Relaxed surfaces of BaRhPdBi2 (P21/m)

Miller indices refer to the conventional cell with roughly a = 5.0 Å, b = 4.9 Å, c = 10.7 Å, beta = 91.4°. A slab's termination, or an adsorbate's site, needn't be the most stable one. Unless it was free, the lattice is the bulk crystal's, which may come from another functional.

A (100) slab (4 Ba, 8 Bi, 4 Pd and 4 Rh atoms), relaxed in r2SCAN:
20
Lattice="4.9103 0 0 0 10.6003 0 0 0 23.5574" pbc="T T F"
Bi 3.683 9.294 7.774
Bi 1.228 5.474 7.931
Ba 3.683 2.614 8.175
Rh 3.683 6.637 8.298
Pd 1.228 10.468 8.494
Pd 3.683 0.107 10.161
Rh 1.228 4.138 10.44
Ba 1.228 8.103 10.474
Bi 3.683 5.344 10.601
Bi 1.228 1.403 10.731
Bi 3.683 9.314 12.827
Bi 1.228 5.374 12.956
Ba 3.683 2.614 13.083
Rh 3.683 6.58 13.117
Pd 1.228 0.01 13.396
Pd 3.683 0.25 15.063
Rh 1.228 4.081 15.259
Ba 1.228 8.103 15.383
Bi 3.683 5.244 15.626
Bi 1.228 1.423 15.783

A (100) slab with H added as an adsorbate (8 Ba, 16 Bi, 1 H, 8 Pd and 8 Rh atoms), relaxed in r2SCAN with the first 20 atoms held:
41
Lattice="9.8206 0 0 0 10.6003 0 0 0 23.5574" pbc="T T F"
Bi 3.683 9.294 6.524
Bi 8.593 9.294 6.524
Bi 1.228 5.474 6.681
Bi 6.138 5.474 6.681
Ba 3.683 2.614 6.925
Ba 8.593 2.614 6.925
Rh 3.683 6.637 7.048
Rh 8.593 6.637 7.048
Pd 1.228 10.468 7.244
Pd 6.138 10.468 7.244
Pd 3.683 0.107 8.911
Pd 8.593 0.107 8.911
Rh 1.228 4.138 9.19
Rh 6.138 4.138 9.19
Ba 1.228 8.103 9.224
Ba 6.138 8.103 9.224
Bi 3.683 5.344 9.351
Bi 8.593 5.344 9.351
Bi 1.228 1.403 9.481
Bi 6.138 1.403 9.481
Bi 3.683 9.386 11.509
Bi 8.593 9.33 11.564
Bi 1.227 5.38 11.696
Bi 6.139 5.38 11.696
Ba 3.683 2.622 11.795
Ba 8.593 2.61 11.832
Rh 8.593 6.591 11.865
Rh 3.683 6.619 12.03
Pd 1.228 0.007 12.143
Pd 6.137 0.007 12.143
H 3.683 7.27 13.511
Pd 3.683 0.257 13.785
Pd 8.593 0.261 13.817
Rh 1.213 4.034 13.969
Rh 6.152 4.034 13.969
Ba 1.196 8.086 14.114
Ba 6.17 8.086 14.114
Bi 8.593 5.243 14.377
Bi 1.244 1.395 14.538
Bi 6.121 1.395 14.538
Bi 3.683 4.964 14.513

A (100) slab with H added as an adsorbate (8 Ba, 16 Bi, 1 H, 8 Pd and 8 Rh atoms), relaxed in r2SCAN with the first 20 atoms held:
41
Lattice="9.8206 0 0 0 10.6003 0 0 0 23.5574" pbc="T T F"
Bi 3.683 9.294 6.524
Bi 8.593 9.294 6.524
Bi 1.228 5.474 6.681
Bi 6.138 5.474 6.681
Ba 3.683 2.614 6.925
Ba 8.593 2.614 6.925
Rh 3.683 6.637 7.048
Rh 8.593 6.637 7.048
Pd 1.228 10.468 7.244
Pd 6.138 10.468 7.244
Pd 3.683 0.107 8.911
Pd 8.593 0.107 8.911
Rh 1.228 4.138 9.19
Rh 6.138 4.138 9.19
Ba 1.228 8.103 9.224
Ba 6.138 8.103 9.224
Bi 3.683 5.344 9.351
Bi 8.593 5.344 9.351
Bi 1.228 1.403 9.481
Bi 6.138 1.403 9.481
Bi 3.669 9.295 11.55
Bi 8.607 9.295 11.55
Bi 6.138 5.34 11.704
Ba 3.683 2.608 11.845
Ba 8.593 2.608 11.845
Bi 1.228 5.353 11.761
Rh 3.678 6.557 11.874
Rh 8.598 6.557 11.874
Pd 1.228 10.59 12.079
Pd 6.138 10.579 12.094
Pd 3.673 0.214 13.792
Pd 8.602 0.214 13.792
Rh 6.138 3.955 13.969
Ba 6.138 8.101 14.113
Rh 1.228 4.202 14.169
Ba 1.228 8.111 14.152
Bi 1.228 1.444 14.445
Bi 3.787 5.275 14.373
Bi 8.489 5.275 14.373
Bi 6.138 1.322 14.521
H 1.228 5.542 15.057

A (100) slab with H added as an adsorbate (8 Ba, 16 Bi, 1 H, 8 Pd and 8 Rh atoms), relaxed in r2SCAN with the first 20 atoms held:
41
Lattice="9.8206 0 0 0 10.6003 0 0 0 23.5574" pbc="T T F"
Bi 3.683 9.294 6.524
Bi 8.593 9.294 6.524
Bi 1.228 5.474 6.681
Bi 6.138 5.474 6.681
Ba 3.683 2.614 6.925
Ba 8.593 2.614 6.925
Rh 3.683 6.637 7.048
Rh 8.593 6.637 7.048
Pd 1.228 10.468 7.244
Pd 6.138 10.468 7.244
Pd 3.683 0.107 8.911
Pd 8.593 0.107 8.911
Rh 1.228 4.138 9.19
Rh 6.138 4.138 9.19
Ba 1.228 8.103 9.224
Ba 6.138 8.103 9.224
Bi 3.683 5.344 9.351
Bi 8.593 5.344 9.351
Bi 1.228 1.403 9.481
Bi 6.138 1.403 9.481
Bi 8.581 9.315 11.548
Bi 3.68 9.307 11.572
Bi 1.231 5.327 11.741
Bi 6.148 5.375 11.695
Ba 3.672 2.612 11.839
Rh 8.612 6.579 11.845
Ba 8.602 2.606 11.857
Rh 3.674 6.566 11.889
Pd 6.101 0.003 12.125
Pd 1.214 10.582 12.142
Pd 3.66 0.216 13.823
Pd 8.517 0.221 13.8
Rh 6.215 4.114 13.999
Rh 1.406 3.972 14.054
Ba 1.244 8.048 14.14
Ba 6.219 8.124 14.13
H 2.735 3.134 14.279
Bi 3.793 5.344 14.411
Bi 8.678 5.258 14.367
Bi 6.096 1.454 14.492
Bi 1.158 1.264 14.6

A (100) slab with O added as an adsorbate (8 Ba, 16 Bi, 1 O, 8 Pd and 8 Rh atoms), relaxed in r2SCAN with the first 20 atoms held:
41
Lattice="9.8206 0 0 0 10.6003 0 0 0 23.5574" pbc="T T F"
Bi 3.683 9.294 6.524
Bi 8.593 9.294 6.524
Bi 1.228 5.474 6.681
Bi 6.138 5.474 6.681
Ba 3.683 2.614 6.925
Ba 8.593 2.614 6.925
Rh 3.683 6.637 7.048
Rh 8.593 6.637 7.048
Pd 1.228 10.468 7.244
Pd 6.138 10.468 7.244
Pd 3.683 0.107 8.911
Pd 8.593 0.107 8.911
Rh 1.228 4.138 9.19
Rh 6.138 4.138 9.19
Ba 1.228 8.103 9.224
Ba 6.138 8.103 9.224
Bi 3.683 5.344 9.351
Bi 8.593 5.344 9.351
Bi 1.228 1.403 9.481
Bi 6.138 1.403 9.481
Bi 3.683 9.42 11.469
Bi 8.593 9.293 11.622
Bi 1.238 5.335 11.71
Bi 6.128 5.335 11.71
Ba 3.683 2.615 11.808
Ba 8.593 2.575 11.839
Rh 3.683 6.64 11.791
Rh 8.593 6.563 11.836
Pd 1.222 10.582 12.158
Pd 6.143 10.582 12.158
Pd 3.683 0.25 13.795
Pd 8.593 0.26 13.839
Rh 1.229 4.022 14
Rh 6.136 4.022 14
O 3.683 6.86 13.97
Ba 1.446 7.962 14.167
Ba 5.919 7.962 14.167
Bi 8.593 5.252 14.356
Bi 1.252 1.365 14.553
Bi 6.114 1.365 14.553
Bi 3.683 4.753 14.801

A (100) slab (8 Ba, 16 Bi, 8 Pd and 8 Rh atoms), relaxed in r2SCAN with the first 20 atoms held:
40
Lattice="9.8206 0 0 0 10.6003 0 0 0 23.5574" pbc="T T F"
Bi 3.683 9.294 6.524
Bi 8.593 9.294 6.524
Bi 1.228 5.474 6.681
Bi 6.138 5.474 6.681
Ba 3.683 2.614 6.925
Ba 8.593 2.614 6.925
Rh 3.683 6.637 7.048
Rh 8.593 6.637 7.048
Pd 1.228 10.468 7.244
Pd 6.138 10.468 7.244
Pd 3.683 0.107 8.911
Pd 8.593 0.107 8.911
Rh 1.228 4.138 9.19
Rh 6.138 4.138 9.19
Ba 1.228 8.103 9.224
Ba 6.138 8.103 9.224
Bi 3.683 5.344 9.351
Bi 8.593 5.344 9.351
Bi 1.228 1.403 9.481
Bi 6.138 1.403 9.481
Bi 3.683 9.31 11.569
Bi 8.593 9.321 11.574
Bi 1.226 5.36 11.702
Bi 6.139 5.36 11.702
Ba 3.683 2.606 11.832
Ba 8.593 2.61 11.836
Rh 3.683 6.563 11.899
Rh 8.593 6.581 11.875
Pd 1.228 10.599 12.147
Pd 6.137 10.599 12.147
Pd 3.683 0.236 13.813
Pd 8.593 0.259 13.818
Rh 1.219 4.063 13.999
Rh 6.147 4.063 13.999
Ba 1.229 8.097 14.125
Ba 6.136 8.097 14.125
Bi 3.683 5.22 14.386
Bi 8.593 5.256 14.387
Bi 1.238 1.409 14.533
Bi 6.128 1.409 14.533

A (100) slab (4 Ba, 8 Bi, 4 Pd and 4 Rh atoms), relaxed in r2SCAN+rVV10:
20
Lattice="4.8717 0 0 0 10.5445 0 0 0 23.5328" pbc="T T F"
Bi 3.654 9.247 7.779
Bi 1.218 5.423 7.927
Ba 3.654 2.592 8.171
Rh 3.654 6.597 8.289
Pd 1.218 10.427 8.497
Pd 3.654 0.094 10.177
Rh 1.218 4.11 10.441
Ba 1.218 8.048 10.464
Bi 3.654 5.316 10.59
Bi 1.218 1.395 10.739
Bi 3.654 9.269 12.794
Bi 1.218 5.348 12.943
Ba 3.654 2.616 13.069
Rh 3.654 6.554 13.092
Pd 1.218 0.026 13.356
Pd 3.654 0.237 15.036
Rh 1.218 4.067 15.244
Ba 1.218 8.072 15.362
Bi 3.654 5.241 15.606
Bi 1.218 1.417 15.753

A (100) slab with O added as an adsorbate (8 Ba, 16 Bi, 1 O, 8 Pd and 8 Rh atoms), relaxed in r2SCAN+rVV10 with the first 20 atoms held:
41
Lattice="9.7433 0 0 0 10.5445 0 0 0 23.5328" pbc="T T F"
Bi 3.654 9.247 6.529
Bi 8.525 9.247 6.529
Bi 1.218 5.423 6.677
Bi 6.09 5.423 6.677
Ba 3.654 2.592 6.921
Ba 8.525 2.592 6.921
Rh 3.654 6.597 7.039
Rh 8.525 6.597 7.039
Pd 1.218 10.427 7.247
Pd 6.09 10.427 7.247
Pd 3.654 0.094 8.927
Pd 8.525 0.094 8.927
Rh 1.218 4.11 9.191
Rh 6.09 4.11 9.191
Ba 1.218 8.048 9.214
Ba 6.09 8.048 9.214
Bi 3.654 5.316 9.34
Bi 8.525 5.316 9.34
Bi 1.218 1.395 9.489
Bi 6.09 1.395 9.489
Bi 3.654 9.357 11.444
Bi 8.525 9.248 11.579
Bi 1.229 5.302 11.703
Bi 6.078 5.302 11.703
Ba 3.654 2.606 11.794
Ba 8.525 2.575 11.827
Rh 8.525 6.534 11.809
Rh 3.654 6.602 11.772
Pd 1.214 10.543 12.115
Pd 6.094 10.543 12.115
Pd 3.654 0.231 13.767
Pd 8.525 0.241 13.808
O 3.654 6.825 13.94
Rh 1.204 3.993 13.99
Rh 6.104 3.993 13.99
Ba 1.422 7.938 14.136
Ba 5.885 7.938 14.136
Bi 8.525 5.258 14.344
Bi 1.241 1.347 14.529
Bi 6.067 1.347 14.529
Bi 3.654 4.729 14.774

A (100) slab (8 Ba, 16 Bi, 8 Pd and 8 Rh atoms), relaxed in r2SCAN+rVV10 with the first 20 atoms held:
40
Lattice="9.7433 0 0 0 10.5445 0 0 0 23.5328" pbc="T T F"
Bi 3.654 9.247 6.529
Bi 8.525 9.247 6.529
Bi 1.218 5.423 6.677
Bi 6.09 5.423 6.677
Ba 3.654 2.592 6.921
Ba 8.525 2.592 6.921
Rh 3.654 6.597 7.039
Rh 8.525 6.597 7.039
Pd 1.218 10.427 7.247
Pd 6.09 10.427 7.247
Pd 3.654 0.094 8.927
Pd 8.525 0.094 8.927
Rh 1.218 4.11 9.191
Rh 6.09 4.11 9.191
Ba 1.218 8.048 9.214
Ba 6.09 8.048 9.214
Bi 3.654 5.316 9.34
Bi 8.525 5.316 9.34
Bi 1.218 1.395 9.489
Bi 6.09 1.395 9.489
Bi 3.654 9.256 11.532
Bi 8.525 9.267 11.537
Bi 1.216 5.325 11.694
Bi 6.092 5.325 11.694
Ba 3.654 2.602 11.818
Ba 8.525 2.605 11.823
Rh 8.525 6.546 11.849
Rh 3.654 6.528 11.871
Pd 1.219 0.011 12.1
Pd 6.089 0.011 12.1
Pd 3.654 0.215 13.779
Pd 8.525 0.239 13.784
Rh 1.208 4.035 13.988
Rh 6.099 4.035 13.988
Ba 1.22 8.064 14.102
Ba 6.087 8.064 14.102
Bi 3.654 5.209 14.367
Bi 8.525 5.246 14.369
Bi 1.228 1.387 14.504
Bi 6.079 1.387 14.504

A (100) slab with S added as an adsorbate (8 Ba, 16 Bi, 8 Pd, 8 Rh and 1 S atoms), relaxed in r2SCAN with the first 20 atoms held:
41
Lattice="9.8206 0 0 0 10.6003 0 0 0 23.5574" pbc="T T F"
Bi 3.683 9.294 6.524
Bi 8.593 9.294 6.524
Bi 1.228 5.474 6.681
Bi 6.138 5.474 6.681
Ba 3.683 2.614 6.925
Ba 8.593 2.614 6.925
Rh 3.683 6.637 7.048
Rh 8.593 6.637 7.048
Pd 1.228 10.468 7.244
Pd 6.138 10.468 7.244
Pd 3.683 0.107 8.911
Pd 8.593 0.107 8.911
Rh 1.228 4.138 9.19
Rh 6.138 4.138 9.19
Ba 1.228 8.103 9.224
Ba 6.138 8.103 9.224
Bi 3.683 5.344 9.351
Bi 8.593 5.344 9.351
Bi 1.228 1.403 9.481
Bi 6.138 1.403 9.481
Bi 8.591 9.288 11.541
Bi 3.684 9.292 11.553
Bi 6.143 5.351 11.716
Ba 3.703 2.618 11.847
Ba 8.566 2.615 11.846
Bi 1.23 5.283 11.784
Rh 8.633 6.543 11.878
Rh 3.65 6.551 11.878
Pd 1.228 10.592 12.025
Pd 6.136 10.567 12.088
Pd 3.669 0.238 13.775
Pd 8.597 0.22 13.771
Rh 6.168 3.956 14.001
Ba 6.157 8.125 14.134
Rh 1.234 4.118 14.185
Ba 1.222 8.145 14.197
Bi 1.213 1.429 14.405
Bi 3.81 5.325 14.388
Bi 8.502 5.293 14.384
Bi 6.14 1.31 14.517
S 1.424 5.65 15.875

A (100) slab with CO added as an adsorbate (8 Ba, 16 Bi, 1 C, 1 O, 8 Pd and 8 Rh atoms), relaxed in r2SCAN with the first 20 atoms held:
42
Lattice="9.8206 0 0 0 10.6003 0 0 0 23.5574" pbc="T T F"
Bi 3.683 9.294 6.524
Bi 8.593 9.294 6.524
Bi 1.228 5.474 6.681
Bi 6.138 5.474 6.681
Ba 3.683 2.614 6.925
Ba 8.593 2.614 6.925
Rh 3.683 6.637 7.048
Rh 8.593 6.637 7.048
Pd 1.228 10.468 7.244
Pd 6.138 10.468 7.244
Pd 3.683 0.107 8.911
Pd 8.593 0.107 8.911
Rh 1.228 4.138 9.19
Rh 6.138 4.138 9.19
Ba 1.228 8.103 9.224
Ba 6.138 8.103 9.224
Bi 3.683 5.344 9.351
Bi 8.593 5.344 9.351
Bi 1.228 1.403 9.481
Bi 6.138 1.403 9.481
Bi 3.684 9.326 11.542
Bi 8.591 9.326 11.542
Bi 6.138 5.404 11.694
Bi 1.228 5.32 11.791
Rh 3.674 6.604 11.835
Rh 8.601 6.603 11.836
Ba 3.677 2.649 11.855
Ba 8.599 2.648 11.854
Pd 1.227 0.003 12.034
Pd 6.138 0.038 12.081
Pd 3.7 0.222 13.8
Pd 8.575 0.221 13.8
Rh 6.136 4.098 13.999
Ba 1.227 8.107 14.14
Ba 6.137 8.185 14.138
Rh 1.226 4.166 14.349
Bi 3.77 5.382 14.344
Bi 8.503 5.38 14.344
Bi 1.227 1.354 14.432
Bi 6.138 1.433 14.467
C 1.227 4.183 16.173
O 1.229 4.238 17.327

A (100) slab (6 Ba, 12 Bi, 6 Pd and 6 Rh atoms), relaxed in r2SCAN+rVV10:
30
Lattice="4.8717 0 0 0 10.5445 0 0 0 28.4512" pbc="T T F"
Bi 3.654 9.27 7.8
Bi 1.218 5.454 7.907
Ba 3.654 2.573 8.156
Rh 3.654 6.623 8.276
Pd 1.218 10.434 8.538
Pd 3.654 0.102 10.215
Rh 1.218 4.104 10.403
Bi 3.654 5.276 10.545
Ba 1.218 8.028 10.506
Bi 1.218 1.417 10.765
Bi 3.654 9.301 12.827
Rh 3.654 6.584 12.935
Bi 1.218 5.32 12.977
Ba 3.654 2.675 13.094
Pd 1.218 0.092 13.274
Pd 3.654 0.147 15.177
Ba 1.218 8.109 15.357
Rh 1.218 4.199 15.516
Bi 3.654 5.463 15.474
Bi 1.218 1.482 15.624
Bi 3.654 9.367 17.686
Ba 3.654 2.755 17.945
Bi 1.218 5.507 17.906
Rh 3.654 6.679 18.048
Pd 1.218 0.137 18.237
Pd 3.654 0.35 19.913
Rh 1.218 4.16 20.176
Ba 1.218 8.211 20.296
Bi 3.654 5.33 20.545
Bi 1.218 1.513 20.651

A (010) slab (6 Ba, 12 Bi, 6 Pd and 6 Rh atoms), relaxed in r2SCAN+rVV10 with the first 10 atoms held:
30
Lattice="4.9199 0 0 -0.256 10.5414 0 0 0 27.9791" pbc="T T F"
Pd 3.952 0.012 12.772
Ba 1.118 2.584 12.772
Bi 3.57 5.277 12.772
Rh 1.107 6.519 12.772
Bi 1.184 9.222 12.772
Bi 3.48 1.32 15.207
Rh 3.557 4.023 15.207
Bi 1.094 5.264 15.207
Ba 3.546 7.957 15.207
Pd 0.711 10.529 15.207
Bi 3.521 5.457 7.681
Bi 0.939 9.236 7.654
Ba 1.096 2.556 7.943
Rh 1.053 6.591 8.071
Pd 3.372 10.367 8.323
Pd 1.083 0.06 10.104
Rh 3.555 4.119 10.169
Bi 1.09 5.27 10.349
Ba 3.523 7.989 10.343
Bi 3.545 1.428 10.458
Bi 1.119 9.114 17.521
Ba 1.14 2.553 17.636
Bi 3.573 5.272 17.63
Rh 1.108 6.422 17.81
Pd 3.581 10.481 17.875
Pd 1.292 0.174 19.656
Rh 3.611 3.951 19.908
Ba 3.568 7.986 20.036
Bi 3.725 1.305 20.325
Bi 1.143 5.085 20.298

A (103) slab (8 Ba, 16 Bi, 8 Pd and 8 Rh atoms), relaxed in r2SCAN+rVV10:
40
Lattice="4.8717 0 0 0 18.3464 0 0 0 25.7136" pbc="T T F"
Bi 3.654 0.008 7.887
Pd 1.218 9.459 8.335
Bi 1.218 12.152 8.428
Rh 3.654 2.629 8.567
Ba 1.218 5.625 8.595
Ba 3.654 14.922 8.679
Bi 3.654 8.287 8.787
Pd 3.654 11.049 9.008
Rh 1.218 17.748 8.984
Bi 1.218 2.081 9.418
Bi 3.654 4.121 10.818
Pd 1.218 13.576 10.834
Rh 3.654 6.862 11.106
Bi 1.218 16.31 11.215
Ba 1.218 9.692 11.345
Ba 3.654 0.576 11.585
Bi 3.654 12.377 11.566
Rh 1.218 3.41 11.849
Pd 3.654 15.089 11.906
Bi 1.218 6.16 12.168
Bi 3.654 8.16 13.545
Pd 1.218 17.577 13.807
Rh 3.654 10.91 13.865
Bi 1.218 1.943 14.147
Ba 1.218 13.744 14.129
Ba 3.654 4.628 14.369
Bi 3.654 16.356 14.498
Rh 1.218 7.457 14.608
Pd 3.654 0.744 14.88
Bi 1.218 10.199 14.895
Bi 3.654 12.239 16.296
Pd 1.218 3.271 16.706
Rh 3.654 14.918 16.73
Bi 1.218 6.033 16.927
Ba 1.218 17.744 17.035
Ba 3.654 8.695 17.118
Rh 1.218 11.69 17.147
Bi 3.654 2.168 17.286
Pd 3.654 4.861 17.378
Bi 1.218 14.312 17.826
